Relaxed surfaces of TlScO3 (R-3)

Miller indices refer to the conventional cell with roughly a = 5.5 Å, c = 14.8 Å. A slab's termination, or an adsorbate's site, needn't be the most stable one. Unless it was free, the lattice is the bulk crystal's, which may come from another functional.

A (0001) slab (18 O, 6 Sc and 6 Tl atoms), relaxed in r2SCAN:
30
Lattice="5.5398 0 0 -2.7699 4.7976 0 0 0 28.6199" pbc="T T F"
Tl 0 0 8.01
O 3.483 0.068 8.239
O 1.087 1.747 8.239
O 3.739 2.982 8.239
Sc 0 3.198 9.177
Sc 2.77 1.599 9.513
O -0.915 1.785 10.542
O 1.681 3.112 10.542
O -0.766 4.698 10.542
Tl 0 0 11.455
Tl 0 3.198 12.288
O 3.892 0.084 13.161
O 0.897 1.385 13.161
O 3.521 3.328 13.161
Sc 2.77 1.599 14.023
Sc 0 0 14.597
O 1.873 0.214 15.459
O 4.418 1.515 15.459
O 2.019 3.069 15.459
Tl 0 3.198 16.332
Tl 2.77 1.599 17.165
O 0.766 1.699 18.078
O -1.681 3.284 18.078
O 0.915 4.612 18.078
Sc 0 0 19.107
Sc 0 3.198 19.443
O -0.713 1.531 20.38
O 1.801 3.414 20.38
O -1.087 4.65 20.38
Tl 2.77 1.599 20.61

A (10-17) slab (36 O, 12 Sc and 12 Tl atoms), relaxed in r2SCAN:
60
Lattice="5.5398 0 0 -2.7699 12.2128 0 0 0 27.1701" pbc="T T F"
O 1.722 11.917 7.665
O 1.903 1.02 7.946
Tl 2.772 2.838 8.449
O 4.859 2.836 8.658
Sc 0.173 11.547 8.683
Sc 0.02 0.865 8.754
O 0.65 9.403 8.881
O 1.794 4.469 9.311
O -1.776 11.291 9.643
Tl 0.017 7.604 9.831
Tl 2.657 9.523 9.755
O -0.844 5.739 9.915
O 3.931 0.353 10.19
Sc 0.067 3.828 10.373
O 2.139 7.455 10.541
O 0.859 1.86 10.68
Sc 2.842 5.459 10.779
O -1.129 8.828 11.318
O 3.777 3.652 11.393
Tl 2.817 1.679 11.615
Tl -2.725 12.077 11.765
O 1.878 10.041 11.868
O 1.171 4.815 11.974
Sc 2.793 8.185 12.569
O -0.736 11.819 12.595
O 3.5 6.238 12.716
Sc -0.004 9.878 12.688
O 4.411 1.064 13.191
Tl 0.025 5.988 13.443
O 0.894 8.001 13.41
Tl 2.745 4.265 13.727
O 1.876 2.252 13.76
O -1.641 9.189 13.979
Sc 2.774 0.376 14.483
O -0.73 4.016 14.454
Sc -0.023 2.069 14.601
O 0.736 10.647 14.575
O 1.599 5.439 15.196
O 0.892 0.212 15.303
Tl 2.725 10.389 15.406
Tl -0.047 8.575 15.555
O -1.007 6.602 15.777
O 3.899 1.426 15.852
Sc -0.073 4.795 16.391
O 1.911 8.394 16.49
O 0.631 2.798 16.629
Sc 2.703 6.426 16.797
O -1.161 9.9 16.98
Tl 2.753 2.649 17.339
O 3.614 4.515 17.255
Tl 0.113 0.731 17.416
O 1.776 11.175 17.527
O 0.976 5.785 17.859
O 2.12 0.851 18.289
Sc 2.75 9.389 18.417
O 3.451 7.418 18.512
Sc -0.173 10.919 18.487
Tl -0.002 7.416 18.721
O 0.866 9.233 19.224
O -1.722 10.549 19.506

A (10-14) slab (24 O, 8 Sc and 8 Tl atoms), relaxed in r2SCAN:
40
Lattice="5.5398 0 0 0 8.0472 0 0 0 26.3216" pbc="T T F"
O 4.522 2.756 7.578
O 3.49 7.894 8.174
O 2.002 3.976 8.332
Sc 3.004 2.054 8.466
Tl 2.858 5.854 8.643
Sc 0.09 3.495 8.958
Tl 5.493 7.793 9.023
O 1.046 1.545 9.253
O 4.959 5.533 9.278
O 3.989 2.573 10.181
O 1.665 6.727 10.337
O 0.764 3.82 11.117
O 4.677 7.748 11.199
Sc 0.049 5.744 11.388
Tl 0.026 1.673 11.647
Tl 2.795 3.455 11.816
Sc 2.786 7.358 11.96
O 3.707 5.406 12.195
O 2.046 1.232 12.321
O 1.161 6.381 13.014
O 4.378 2.506 13.308
O 3.494 7.656 14
O 1.833 3.481 14.127
Sc 2.754 1.53 14.362
Tl 2.745 5.432 14.505
Tl 5.514 7.214 14.674
Sc 5.491 3.143 14.934
O 0.862 1.14 15.123
O 4.776 5.067 15.204
O 3.874 2.161 15.985
O 1.55 6.314 16.141
O 0.581 3.355 17.043
O 4.494 7.343 17.068
Tl 0.047 1.094 17.299
Sc 5.449 5.393 17.364
Tl 2.682 3.033 17.679
Sc 2.536 6.833 17.855
O 3.538 4.911 17.99
O 2.05 0.993 18.148
O 1.018 6.132 18.744

A (01-12) slab (18 O, 6 Sc and 6 Tl atoms), relaxed in r2SCAN:
30
Lattice="5.5398 0 0 0 5.8369 0 0 0 25.4605" pbc="T T F"
O 4.799 4.005 7.515
O 3.744 1.123 7.664
Tl 2.9 4.914 7.844
Sc 5.413 2.12 8.004
O 1.172 0.519 8.546
O 1.687 3.248 8.638
Sc 2.771 1.653 9.477
Tl 0.051 4.769 9.585
O 4.647 2.471 9.852
O 3.54 5.49 10.043
O 2.009 1.458 11.426
O 0.909 4.447 11.585
Tl 0.007 2.241 11.838
Sc 2.777 5.312 11.916
O 3.908 3.736 12.666
O 4.402 0.63 12.795
Sc 5.533 4.891 13.544
Tl 2.763 2.126 13.622
O 1.861 5.756 13.875
O 0.761 2.908 14.035
O 4.769 4.713 15.418
O 3.662 1.896 15.608
Tl 2.718 5.434 15.876
Sc 5.539 2.714 15.983
O 1.083 1.119 16.823
O 1.598 3.847 16.915
Sc 2.897 2.246 17.457
Tl 5.409 5.289 17.617
O 4.565 3.244 17.796
O 3.511 0.362 17.946
